Relaxed structures from a DFT study of Mn on Ga's site at the antiphase boundary on (110) in GaSb (F-43m)

They can include metastable forms and reference structures, such as a clean host or a free molecule. Learned potentials proposed many of the starting structures, and made any amorphous part.

A guest at one site (Ga63MnSb64, charge -1, net moment 5 μB), relaxed in r2SCAN:
128
Lattice="8.6727 -6.1325 0 8.6727 6.1325 0 0 0 34.7231" pbc="T T T"
Ga 6.523 3.122 1.05
Ga 10.823 3.122 1.05
Sb 8.673 4.641 1.045
Ga 6.475 -2.992 1.092
Ga 10.872 -2.992 1.092
Sb 4.316 -1.46 1.068
Sb 8.673 -1.487 1.074
Sb 13.031 -1.459 1.068
Mn 8.676 -6.079 3.239
Sb 6.493 -4.526 3.237
Sb 10.857 -4.525 3.237
Ga 4.342 0.099 3.235
Ga 8.675 0.061 3.237
Ga 13.007 0.1 3.235
Sb 6.522 1.598 3.237
Sb 10.827 1.599 3.237
Ga 6.472 -2.969 5.364
Ga 10.876 -2.97 5.365
Sb 8.674 -1.473 5.405
Sb 4.314 -1.441 5.412
Sb 13.033 -1.441 5.411
Ga 6.525 3.143 5.41
Ga 10.824 3.142 5.411
Sb 8.674 4.656 5.441
Sb 2.158 1.509 7.483
Sb 6.491 1.481 7.501
Sb 10.858 1.48 7.502
Sb 15.191 1.51 7.483
Ga 8.674 -0.056 7.659
Ga 4.313 -0.049 7.676
Ga 13.036 -0.05 7.676
Ga 8.674 6.063 7.681
Ga 4.33 -1.488 9.642
Ga 8.674 -1.48 9.64
Ga 13.019 -1.489 9.642
Ga 8.674 4.659 9.665
Sb 6.506 -3.033 9.826
Sb 10.843 -3.033 9.826
Sb 6.512 3.091 9.833
Sb 10.837 3.091 9.832
Sb 4.336 -0.072 11.911
Sb 8.674 -0.073 11.913
Sb 13.011 -0.072 11.911
Ga 2.17 1.462 11.929
Ga 6.507 1.456 11.933
Ga 10.841 1.457 11.933
Ga 15.177 1.461 11.929
Sb 8.674 6.065 11.931
Sb 6.504 -3.118 14.089
Sb 10.844 -3.117 14.089
Ga 4.337 -1.581 14.088
Ga 8.674 -1.584 14.087
Ga 13.012 -1.581 14.088
Sb 6.506 3.014 14.091
Sb 10.842 3.014 14.091
Ga 8.674 4.55 14.099
Sb 4.337 -0.054 16.263
Sb 8.674 -0.054 16.261
Sb 13.011 -0.054 16.262
Ga 2.17 1.482 16.256
Ga 6.505 1.481 16.256
Ga 10.842 1.481 16.256
Ga 15.178 1.482 16.256
Sb 8.674 6.08 16.269
Sb 6.505 -3.12 18.427
Sb 10.842 -3.12 18.427
Ga 4.336 -1.585 18.429
Ga 8.673 -1.584 18.428
Ga 13.01 -1.585 18.429
Sb 6.506 3.012 18.427
Sb 10.841 3.012 18.428
Ga 8.673 4.548 18.432
Sb 4.336 -0.053 20.599
Sb 8.673 -0.053 20.599
Sb 13.01 -0.053 20.599
Ga 2.169 1.484 20.597
Ga 6.505 1.483 20.597
Ga 10.841 1.483 20.597
Ga 15.178 1.484 20.597
Sb 8.673 6.081 20.6
Sb 6.504 -3.138 22.777
Sb 10.841 -3.138 22.777
Ga 4.336 -1.609 22.753
Ga 8.673 -1.609 22.754
Ga 13.01 -1.609 22.753
Sb 6.505 2.993 22.776
Sb 10.841 2.993 22.776
Ga 8.673 4.524 22.751
Sb 8.672 -6.105 24.853
Sb 4.336 0.027 24.858
Sb 8.672 0.026 24.86
Sb 13.009 0.026 24.858
Ga 6.504 -4.551 25.043
Ga 10.84 -4.551 25.043
Ga 6.504 1.581 25.042
Ga 10.841 1.581 25.042
Ga 6.503 -3.127 27.021
Ga 10.842 -3.127 27.021
Ga 6.504 3.005 27.019
Ga 10.841 3.005 27.019
Sb 4.335 -1.573 27.197
Sb 8.672 -1.575 27.197
Sb 13.009 -1.573 27.196
Sb 8.672 4.56 27.189
Ga 8.673 -6.066 29.294
Sb 6.505 -4.535 29.283
Sb 10.84 -4.535 29.283
Ga 4.334 0.065 29.309
Ga 8.673 0.065 29.307
Ga 13.011 0.065 29.308
Sb 6.504 1.592 29.277
Sb 10.841 1.592 29.277
Sb 8.673 4.646 31.436
Ga 6.506 -3.022 31.47
Ga 10.84 -3.022 31.47
Sb 4.331 -1.493 31.455
Sb 8.673 -1.485 31.458
Sb 13.014 -1.493 31.455
Ga 6.509 3.105 31.46
Ga 10.836 3.105 31.46
Ga 8.673 -6.103 33.621
Sb 6.518 -4.54 33.637
Sb 10.83 -4.54 33.638
Ga 8.674 0.05 33.636
Ga 4.317 0.054 33.621
Ga 13.031 0.054 33.62
Sb 6.493 1.568 33.619
Sb 10.855 1.568 33.619

A guest at one site (Ga63MnSb64, charge -1, net moment 5 μB), relaxed in r2SCAN:
128
Lattice="8.6727 -6.1325 0 8.6727 6.1325 0 0 0 34.7231" pbc="T T T"
Sb 8.673 4.648 1.047
Ga 6.508 -3.018 1.084
Ga 10.839 -3.018 1.084
Sb 4.331 -1.492 1.068
Sb 8.673 -1.481 1.07
Sb 13.015 -1.492 1.068
Ga 6.51 3.107 1.076
Ga 10.836 3.107 1.076
Ga 8.674 -6.106 3.231
Ga 4.315 0.054 3.231
Ga 13.033 0.054 3.231
Sb 6.494 1.564 3.233
Sb 10.853 1.564 3.233
Sb 6.518 -4.54 3.251
Sb 10.829 -4.54 3.251
Ga 8.674 0.041 3.254
Ga 6.466 -2.968 5.413
Ga 10.881 -2.968 5.413
Sb 8.674 -1.478 5.425
Sb 4.311 -1.438 5.413
Sb 13.036 -1.438 5.413
Ga 6.516 3.134 5.377
Ga 10.831 3.135 5.377
Sb 8.673 4.641 5.381
Sb 2.216 1.542 7.507
Sb 6.521 1.507 7.503
Sb 10.828 1.508 7.503
Sb 15.132 1.542 7.507
Mn 8.674 -6.086 7.573
Ga 4.35 -0.019 7.687
Ga 8.675 -0.044 7.68
Ga 12.998 -0.019 7.687
Ga 8.673 4.687 9.569
Ga 4.314 -1.477 9.654
Ga 8.673 -1.489 9.65
Ga 13.033 -1.477 9.654
Sb 6.484 -3.009 9.844
Sb 10.862 -3.009 9.844
Sb 6.523 3.097 9.853
Sb 10.823 3.097 9.853
Sb 4.315 -0.071 11.926
Sb 8.674 -0.063 11.913
Sb 13.033 -0.071 11.926
Ga 6.486 1.445 11.931
Ga 10.862 1.445 11.931
Ga 2.148 1.457 11.934
Ga 15.2 1.458 11.934
Sb 8.674 6.036 11.905
Sb 6.507 -3.114 14.09
Sb 10.84 -3.114 14.09
Ga 4.329 -1.592 14.09
Ga 8.674 -1.578 14.086
Ga 13.019 -1.592 14.09
Sb 6.513 3.009 14.09
Sb 10.834 3.009 14.09
Ga 8.674 4.562 14.096
Sb 4.336 -0.053 16.261
Sb 8.673 -0.053 16.264
Sb 13.011 -0.053 16.261
Ga 2.168 1.484 16.254
Ga 6.506 1.481 16.254
Ga 10.841 1.481 16.254
Ga 15.179 1.484 16.254
Sb 8.673 6.081 16.276
Sb 6.503 -3.117 18.428
Sb 10.843 -3.117 18.428
Ga 4.335 -1.582 18.427
Ga 8.673 -1.585 18.427
Ga 13.011 -1.582 18.427
Sb 6.505 3.014 18.427
Sb 10.841 3.014 18.427
Ga 8.673 4.55 18.436
Sb 4.336 -0.05 20.6
Sb 8.673 -0.05 20.599
Sb 13.01 -0.05 20.6
Ga 2.169 1.487 20.595
Ga 6.505 1.486 20.594
Ga 10.841 1.486 20.594
Ga 15.177 1.487 20.595
Sb 8.673 6.084 20.605
Ga 8.673 -1.605 22.75
Sb 6.504 -3.135 22.776
Sb 10.841 -3.135 22.776
Ga 4.336 -1.606 22.751
Ga 13.01 -1.606 22.751
Sb 6.505 2.996 22.776
Sb 10.841 2.996 22.776
Ga 8.673 4.527 22.753
Sb 8.673 -6.103 24.858
Sb 4.336 0.029 24.858
Sb 8.673 0.029 24.859
Sb 13.01 0.029 24.858
Ga 6.505 -4.548 25.039
Ga 10.841 -4.548 25.039
Ga 6.504 1.584 25.038
Ga 10.841 1.584 25.038
Ga 6.504 -3.126 27.017
Ga 10.841 -3.125 27.017
Ga 6.505 3.006 27.016
Ga 10.841 3.006 27.016
Sb 4.336 -1.571 27.196
Sb 8.673 -1.571 27.196
Sb 13.01 -1.571 27.196
Sb 8.673 4.561 27.194
Ga 8.673 -6.068 29.299
Sb 6.505 -4.538 29.279
Sb 10.841 -4.538 29.279
Ga 4.336 0.064 29.304
Ga 8.673 0.064 29.306
Ga 13.01 0.064 29.304
Sb 6.504 1.593 29.278
Sb 10.841 1.593 29.278
Sb 8.673 4.64 31.445
Ga 6.504 -3.027 31.463
Ga 10.842 -3.027 31.463
Sb 4.336 -1.491 31.455
Sb 8.673 -1.493 31.456
Sb 13.01 -1.491 31.455
Ga 6.504 3.105 31.46
Ga 10.842 3.105 31.46
Ga 8.673 -6.089 33.612
Sb 6.506 -4.553 33.63
Sb 10.84 -4.553 33.63
Ga 4.334 0.042 33.629
Ga 8.673 0.044 33.627
Ga 13.012 0.042 33.629
Sb 6.504 1.575 33.625
Sb 10.842 1.576 33.625

A guest at one site (Ga63MnSb64, charge -1, net moment 5 μB), relaxed in r2SCAN:
128
Lattice="8.6727 -6.1325 0 8.6727 6.1325 0 0 0 34.7231" pbc="T T T"
Ga 6.527 -3.013 1.069
Ga 10.842 -3.038 1.074
Sb 4.35 -1.5 1.061
Sb 8.686 -1.475 1.078
Sb 12.998 -1.475 1.078
Ga 6.484 3.119 1.069
Ga 10.842 3.114 1.084
Sb 8.661 4.633 1.061
Ga 8.694 -6.082 3.217
Sb 10.841 -4.559 3.224
Sb 6.528 -4.53 3.238
Ga 4.316 0.051 3.217
Sb 6.482 1.603 3.238
Sb 10.841 1.572 3.243
Ga 8.64 0.069 3.258
Ga 13.042 0.069 3.258
Mn 10.842 -2.989 5.403
Ga 6.5 -2.949 5.391
Sb 4.32 -1.456 5.412
Sb 8.655 -1.443 5.411
Sb 13.029 -1.443 5.412
Ga 10.842 3.143 5.39
Ga 6.511 3.183 5.391
Sb 8.691 4.676 5.412
Sb 2.169 1.486 7.527
Sb 6.486 1.515 7.496
Sb 10.841 1.487 7.49
Sb 15.197 1.515 7.496
Ga 4.321 -0.055 7.692
Ga 8.642 -0.037 7.652
Ga 13.041 -0.036 7.653
Ga 8.689 6.077 7.692
Ga 4.359 -1.502 9.646
Ga 8.687 -1.472 9.633
Ga 12.997 -1.472 9.633
Ga 8.653 4.63 9.646
Sb 6.53 -3.036 9.843
Sb 10.842 -3.042 9.848
Sb 6.482 3.097 9.843
Sb 10.842 3.099 9.821
Sb 4.331 -0.075 11.912
Sb 8.675 -0.065 11.909
Sb 13.008 -0.065 11.909
Ga 2.169 1.466 11.947
Ga 6.498 1.452 11.934
Ga 10.842 1.466 11.927
Ga 15.185 1.452 11.934
Sb 8.68 6.058 11.912
Sb 6.507 -3.116 14.089
Sb 10.842 -3.115 14.104
Ga 4.337 -1.582 14.087
Ga 8.674 -1.578 14.084
Ga 13.009 -1.578 14.084
Sb 6.504 3.016 14.089
Sb 10.842 3.017 14.09
Ga 8.674 4.551 14.087
Sb 4.337 -0.051 16.262
Sb 8.672 -0.05 16.26
Sb 13.011 -0.05 16.26
Ga 2.169 1.485 16.264
Ga 6.504 1.486 16.255
Ga 10.842 1.483 16.254
Ga 15.179 1.486 16.255
Sb 8.673 6.082 16.262
Sb 6.506 -3.116 18.427
Sb 10.842 -3.115 18.432
Ga 4.337 -1.581 18.427
Ga 8.673 -1.58 18.427
Ga 13.01 -1.58 18.427
Sb 6.505 3.016 18.427
Sb 10.842 3.016 18.425
Ga 8.673 4.551 18.427
Sb 4.337 -0.049 20.599
Sb 8.673 -0.048 20.599
Sb 13.01 -0.048 20.599
Ga 2.169 1.488 20.598
Ga 6.505 1.488 20.595
Ga 10.842 1.488 20.594
Ga 15.178 1.488 20.595
Sb 8.674 6.084 20.599
Sb 6.506 -3.135 22.776
Sb 10.841 -3.134 22.776
Ga 4.337 -1.605 22.751
Ga 8.673 -1.604 22.751
Ga 13.01 -1.604 22.751
Sb 6.505 2.998 22.776
Sb 10.841 2.998 22.776
Ga 8.673 4.527 22.751
Sb 8.674 -6.103 24.858
Sb 4.337 0.03 24.858
Sb 8.673 0.03 24.859
Sb 13.01 0.03 24.859
Ga 6.506 -4.548 25.04
Ga 10.841 -4.547 25.038
Ga 6.505 1.585 25.04
Ga 10.841 1.585 25.04
Ga 6.506 -3.125 27.018
Ga 10.841 -3.124 27.014
Ga 6.504 3.007 27.018
Ga 10.841 3.007 27.019
Sb 4.337 -1.571 27.195
Sb 8.673 -1.57 27.197
Sb 13.01 -1.57 27.197
Sb 8.673 4.561 27.196
Ga 8.673 -6.067 29.305
Sb 6.506 -4.537 29.279
Sb 10.841 -4.538 29.271
Ga 4.337 0.065 29.305
Ga 8.672 0.065 29.308
Ga 13.011 0.065 29.308
Sb 6.504 1.596 29.279
Sb 10.841 1.594 29.279
Ga 6.507 -3.026 31.464
Ga 10.842 -3.026 31.451
Sb 4.337 -1.492 31.453
Sb 8.674 -1.488 31.458
Sb 13.009 -1.488 31.458
Ga 6.503 3.106 31.464
Ga 10.842 3.107 31.462
Sb 8.673 4.64 31.453
Ga 8.678 -6.091 33.627
Sb 6.51 -4.558 33.626
Sb 10.842 -4.55 33.612
Ga 4.332 0.041 33.627
Ga 8.675 0.047 33.636
Ga 13.008 0.047 33.636
Sb 6.5 1.575 33.626
Sb 10.841 1.583 33.629

A guest at one site (Ga63MnSb64, charge -1, net moment 5 μB), relaxed in r2SCAN:
128
Lattice="8.6727 -6.1325 0 8.6727 6.1325 0 0 0 34.7231" pbc="T T T"
Ga 6.503 -2.963 1.068
Mn 10.844 -3.011 1.076
Sb 4.323 -1.465 1.066
Sb 8.662 -1.457 1.066
Sb 13.025 -1.455 1.066
Ga 10.843 3.131 1.069
Ga 6.509 3.169 1.068
Sb 8.69 4.667 1.066
Sb 6.528 -4.525 3.236
Ga 8.641 0.074 3.21
Ga 13.043 0.073 3.211
Sb 6.483 1.607 3.236
Sb 10.842 1.577 3.23
Ga 8.689 -6.081 3.256
Sb 10.841 -4.564 3.266
Ga 4.321 0.052 3.256
Ga 6.527 -2.99 5.393
Ga 10.841 -3.007 5.388
Sb 4.351 -1.483 5.42
Sb 8.684 -1.453 5.399
Sb 12.999 -1.454 5.399
Ga 6.484 3.142 5.393
Ga 10.842 3.138 5.374
Sb 8.66 4.65 5.42
Sb 2.168 1.506 7.507
Sb 6.498 1.491 7.495
Sb 10.841 1.5 7.492
Sb 15.183 1.491 7.495
Ga 4.329 -0.058 7.67
Ga 8.674 -0.055 7.662
Ga 13.007 -0.055 7.662
Ga 8.679 6.074 7.67
Ga 4.335 -1.484 9.645
Ga 8.675 -1.482 9.641
Ga 13.007 -1.482 9.641
Ga 8.674 4.648 9.645
Sb 6.506 -3.037 9.83
Sb 10.841 -3.037 9.847
Sb 6.503 3.096 9.83
Sb 10.841 3.094 9.833
Sb 4.336 -0.071 11.914
Sb 8.671 -0.071 11.912
Sb 13.01 -0.071 11.912
Ga 2.168 1.458 11.944
Ga 6.503 1.46 11.934
Ga 10.841 1.457 11.934
Ga 15.178 1.46 11.934
Sb 8.672 6.062 11.914
Sb 6.505 -3.118 14.091
Sb 10.841 -3.117 14.096
Ga 4.337 -1.582 14.09
Ga 8.673 -1.581 14.089
Ga 13.01 -1.581 14.089
Sb 6.505 3.014 14.091
Sb 10.841 3.014 14.09
Ga 8.673 4.55 14.09
Sb 4.337 -0.054 16.263
Sb 8.673 -0.053 16.262
Sb 13.01 -0.053 16.262
Ga 2.169 1.482 16.26
Ga 6.505 1.482 16.258
Ga 10.841 1.482 16.258
Ga 15.178 1.482 16.258
Sb 8.674 6.078 16.263
Sb 6.506 -3.12 18.428
Sb 10.842 -3.119 18.428
Ga 4.337 -1.585 18.431
Ga 8.673 -1.584 18.431
Ga 13.01 -1.584 18.431
Sb 6.505 3.012 18.428
Sb 10.842 3.012 18.428
Ga 8.673 4.547 18.431
Sb 4.337 -0.053 20.599
Sb 8.673 -0.052 20.6
Sb 13.01 -0.052 20.6
Ga 2.169 1.484 20.596
Ga 6.505 1.484 20.599
Ga 10.842 1.484 20.6
Ga 15.179 1.484 20.599
Sb 8.674 6.08 20.599
Sb 6.506 -3.138 22.777
Sb 10.842 -3.138 22.77
Ga 4.337 -1.609 22.755
Ga 8.673 -1.608 22.755
Ga 13.01 -1.608 22.755
Sb 6.505 2.994 22.777
Sb 10.842 2.993 22.778
Ga 8.674 4.524 22.755
Sb 8.674 -6.106 24.858
Sb 4.337 0.027 24.858
Sb 8.672 0.027 24.86
Sb 13.011 0.027 24.86
Ga 6.506 -4.55 25.045
Ga 10.842 -4.549 25.035
Ga 6.504 1.582 25.045
Ga 10.842 1.58 25.046
Ga 6.508 -3.126 27.023
Ga 10.842 -3.123 27.007
Ga 6.503 3.006 27.023
Ga 10.842 3.007 27.022
Sb 4.338 -1.574 27.195
Sb 8.675 -1.57 27.2
Sb 13.009 -1.57 27.2
Sb 8.673 4.558 27.195
Ga 8.679 -6.068 29.306
Sb 6.511 -4.54 29.28
Sb 10.842 -4.532 29.26
Ga 4.332 0.065 29.306
Ga 8.675 0.07 29.315
Ga 13.009 0.07 29.315
Sb 6.5 1.593 29.28
Sb 10.842 1.6 29.282
Sb 4.35 -1.5 31.448
Sb 8.662 4.632 31.448
Ga 6.527 -3.014 31.454
Ga 10.842 -3.041 31.456
Sb 8.687 -1.475 31.466
Sb 12.998 -1.475 31.466
Ga 6.485 3.119 31.454
Ga 10.842 3.113 31.47
Ga 8.692 -6.076 33.602
Sb 10.842 -4.557 33.605
Sb 6.527 -4.525 33.626
Ga 4.319 0.057 33.602
Ga 8.643 0.075 33.645
Ga 13.042 0.075 33.644
Sb 6.484 1.608 33.626
Sb 10.842 1.579 33.632
